Relaxed surfaces of TaNi2Te2 (Pnma)

Miller indices refer to the conventional cell with roughly a = 6.5 Å, b = 3.6 Å, c = 17.6 Å. A slab's termination, or an adsorbate's site, needn't be the most stable one. Unless it was free, the lattice is the bulk crystal's, which may come from another functional.

A (001) slab (8 Ni, 4 Ta and 8 Te atoms), relaxed in r2SCAN:
20
Lattice="3.5669 0 0 0 6.4444 0 0 0 29.3589" pbc="T T F"
Te 0.892 5.818 7.451
Te 2.675 2.597 7.706
Ni 0.892 1.341 9.021
Ni 0.892 3.852 9.027
Ta 2.675 5.816 9.711
Ta 2.675 2.593 10.612
Ni 0.892 0.628 11.298
Ni 0.892 4.563 11.307
Te 2.675 5.823 12.623
Te 0.892 2.593 12.871
Te 2.675 3.852 16.488
Te 0.892 0.621 16.736
Ni 2.675 1.881 18.052
Ni 2.675 5.816 18.061
Ta 0.892 3.851 18.747
Ta 0.892 0.629 19.648
Ni 2.675 2.592 20.332
Ni 2.675 5.104 20.338
Te 0.892 3.847 21.653
Te 2.675 0.626 21.908
